Relaxed surfaces of RbCdInBi2 (P21/m)

Miller indices refer to the conventional cell with roughly a = 8.3 Å, b = 4.8 Å, c = 9.0 Å, beta = 90.3°. A slab's termination, or an adsorbate's site, needn't be the most stable one. Unless it was free, the lattice is the bulk crystal's, which may come from another functional.

A (11-1) slab (12 Bi, 6 Cd, 6 In and 6 Rb atoms), relaxed in r2SCAN+rVV10 with the first 10 atoms held:
30
Lattice="9.6026 0 0 -2.2954 9.9444 0 0 0 25.6067" pbc="T T F"
Cd -0.065 5.478 11.72
In 5.008 5.743 11.77
Bi 2.431 6.996 12.605
Bi 7.387 7.258 12.581
Rb 2.477 0.057 12.826
Rb 4.83 9.888 12.781
Bi -0.079 2.686 13.026
Bi 4.876 2.948 13.001
In 2.299 4.202 13.837
Cd 7.373 4.466 13.887
Cd 2.261 3.641 8.709
In 7.427 3.879 8.681
Bi 0.153 5.509 8.772
Bi 2.42 0.818 8.937
Bi 4.833 5.172 8.866
Rb 2.598 8.103 8.903
Rb 7.214 8.055 8.876
Bi 7.171 1.062 8.951
In 4.709 2.213 10.163
Cd 0.078 1.84 10.298
Cd 7.23 8.104 15.308
In 2.598 7.731 15.443
Rb 4.709 1.841 16.704
Rb 0.094 1.89 16.731
Bi 2.474 4.772 16.74
Bi 0.136 8.883 16.656
Bi 4.887 9.127 16.67
Bi 7.154 4.435 16.834
In -0.12 6.066 16.926
Cd 5.047 6.304 16.897

A (201) slab (12 Bi, 6 Cd, 6 In and 6 Rb atoms), relaxed in r2SCAN+rVV10 with the first 10 atoms held:
30
Lattice="4.8171 0 0 0 19.7022 0 0 0 25.9967" pbc="T T F"
In 1.204 14.616 11.743
Cd 3.613 4.694 12.119
Bi 1.204 6.273 12.607
Bi 3.613 15.971 12.87
Rb 1.204 18.858 12.9
Rb 3.613 9.003 13.096
Bi 1.204 11.89 13.126
Bi 3.613 1.885 13.39
Cd 1.204 3.465 13.878
In 3.613 13.245 14.254
In 1.204 2.942 8.524
Bi 1.204 14.262 8.828
Rb 1.204 7.248 8.885
Cd 3.613 12.665 8.938
Bi 3.613 4.433 9.085
Rb 3.613 16.94 9.146
Bi 1.204 0.199 9.262
Bi 3.613 9.845 9.292
Cd 1.204 11.108 10.291
In 3.613 1.535 10.509
In 1.204 6.624 15.488
Cd 3.613 16.753 15.706
Bi 3.613 7.959 16.735
Bi 1.204 18.016 16.704
Bi 1.204 3.726 16.912
Rb 1.204 10.921 16.851
Rb 3.613 0.91 17.112
Cd 1.204 15.196 17.059
Bi 3.613 13.599 17.169
In 3.613 5.217 17.472

A (001) slab (8 Bi, 4 Cd, 4 In and 4 Rb atoms), relaxed in r2SCAN+rVV10:
20
Lattice="4.8171 0 0 0 8.307 0 0 0 33.8091" pbc="T T F"
Rb 3.613 2.19 8.297
Bi 1.204 0.54 10.247
Bi 3.613 4.997 10.445
In 1.204 3.379 11.239
Cd 3.613 7.824 11.526
Cd 1.204 0.692 13.369
In 3.613 5.072 13.486
Bi 1.204 3.537 14.337
Bi 3.613 7.824 14.553
Rb 3.613 2.301 16.935
Rb 1.204 6.286 16.874
Bi 1.204 0.763 19.256
Bi 3.613 5.05 19.472
In 1.204 3.515 20.323
Cd 3.613 7.895 20.44
Cd 1.204 0.763 22.283
In 3.613 5.208 22.57
Bi 1.204 3.59 23.364
Bi 3.613 8.047 23.562
Rb 1.204 6.396 25.512

A (101) slab (12 Bi, 6 Cd, 6 In and 6 Rb atoms), relaxed in r2SCAN+rVV10:
30
Lattice="4.8171 0 0 0 12.1506 0 0 0 32.835" pbc="T T F"
Bi 1.204 10.862 7.722
Rb 3.613 7.921 8.486
In 3.613 11.946 8.83
Bi 1.204 5.143 9.113
Cd 3.613 3.709 9.732
Bi 3.613 1.256 11.373
Cd 1.204 2.9 11.482
Rb 1.204 10.614 11.708
In 1.204 6.286 11.844
Bi 3.613 7.918 12.485
Bi 1.204 4.223 14.158
In 3.613 5.878 14.727
Rb 3.613 1.426 14.986
Cd 3.613 9.146 15.327
Bi 1.204 10.803 15.361
Bi 3.613 6.931 17.474
Cd 1.204 8.588 17.508
Rb 1.204 4.157 17.849
In 1.204 11.856 18.108
Bi 3.613 1.36 18.677
Bi 1.204 9.816 20.35
In 3.613 11.448 20.991
Rb 3.613 7.121 21.127
Cd 3.613 2.684 21.353
Bi 1.204 4.328 21.462
Cd 1.204 1.874 23.103
Bi 3.613 0.441 23.722
In 1.204 5.788 24.005
Rb 1.204 9.813 24.349
Bi 3.613 6.872 25.113

A (010) slab (12 Bi, 6 Cd, 6 In and 6 Rb atoms), relaxed in r2SCAN+rVV10:
30
Lattice="8.307 0 0 0.1399 8.9964 0 0 0 27.9428" pbc="T T F"
Bi 7.855 6.201 7.593
Rb 2.128 8.993 7.713
Bi 4.694 2.726 7.791
In 5.146 5.534 8.287
Cd 7.463 3.413 8.403
Rb 6.323 8.904 10.065
Cd 0.508 5.474 10.272
Bi 0.728 2.201 10.446
In 3.397 3.376 10.362
Bi 3.375 6.487 10.409
Bi 4.976 2.599 12.749
Bi 7.804 6.641 12.731
Cd 7.865 3.574 12.757
In 5.046 5.64 12.777
Rb 2.187 0.026 12.891
Rb 6.26 8.97 15.052
Bi 0.643 2.355 15.212
In 3.401 3.357 15.165
Cd 0.582 5.422 15.186
Bi 3.471 6.397 15.194
Bi 5.072 2.509 17.534
Bi 7.719 6.795 17.497
In 5.049 5.62 17.58
Cd 7.939 3.523 17.67
Rb 2.124 0.092 17.877
Cd 0.984 5.583 19.54
In 3.301 3.462 19.655
Rb 6.319 0.004 20.229
Bi 3.753 6.27 20.152
Bi 0.592 2.795 20.35

A (111) slab (12 Bi, 6 Cd, 6 In and 6 Rb atoms), relaxed in r2SCAN+rVV10 with the first 10 atoms held:
30
Lattice="9.6026 0 0 2.5375 9.8854 0 0 0 26.6842" pbc="T T F"
Bi 4.753 5.021 11.742
Bi 9.709 5.21 11.926
Cd 4.768 7.823 13.027
Rb 9.542 1.707 13.284
In 9.841 7.957 13.261
Rb 4.894 1.747 13.4
In 7.132 5.383 13.423
Cd 2.603 5.516 13.657
Bi 7.264 8.13 14.758
Bi 2.617 8.318 14.942
Bi 7.257 6.898 7.664
Bi 2.402 7.139 7.849
Cd 4.905 6.673 9.342
Rb 2.376 3.609 9.361
Rb 7.288 3.559 9.506
In 9.551 6.915 9.481
Cd 7.132 8.912 9.685
In 2.64 9.124 9.859
Bi 7.123 0.006 11.001
Bi 2.471 0.253 11.131
Bi 2.362 3.201 15.553
Bi 7.313 3.448 15.683
In 4.73 4.216 16.825
Cd 9.841 4.428 16.999
In 7.422 6.425 17.203
Rb 9.685 9.781 17.178
Cd 2.466 6.666 17.342
Rb 4.994 9.73 17.323
Bi 4.968 6.201 18.835
Bi 9.716 6.441 19.02

A (011) slab (12 Bi, 6 Cd, 6 In and 6 Rb atoms), relaxed in r2SCAN+rVV10 with the first 10 atoms held:
30
Lattice="8.307 0 0 0.1399 10.2049 0 0 0 28.3248" pbc="T T F"
Bi 4.938 2.846 12.197
Cd 7.824 3.723 12.667
Rb 6.281 9.6 13.081
In 5.09 5.537 13.638
Bi 7.84 6.441 14.122
Bi 0.606 1.49 14.203
In 3.356 2.394 14.687
Rb 2.305 8.536 15.244
Cd 0.623 4.208 15.658
Bi 3.509 5.086 16.128
Bi 4.668 5.476 7.923
Rb 6.167 1.985 8.673
Cd 7.435 5.826 8.797
Bi 7.833 8.678 9.49
In 5.139 7.69 9.698
Bi 0.719 3.772 9.977
In 3.415 4.745 10.481
Rb 2.084 0.577 10.97
Cd 0.534 6.626 11.405
Bi 3.403 7.419 12.024
Bi 5.044 0.512 16.301
Cd 7.913 1.305 16.92
Rb 6.363 7.354 17.355
In 5.032 3.186 17.844
Bi 7.728 4.159 18.348
In 3.308 0.241 18.626
Bi 0.754 9.458 18.835
Cd 1.012 2.105 19.528
Rb 2.279 5.946 19.652
Bi 3.779 2.455 20.402
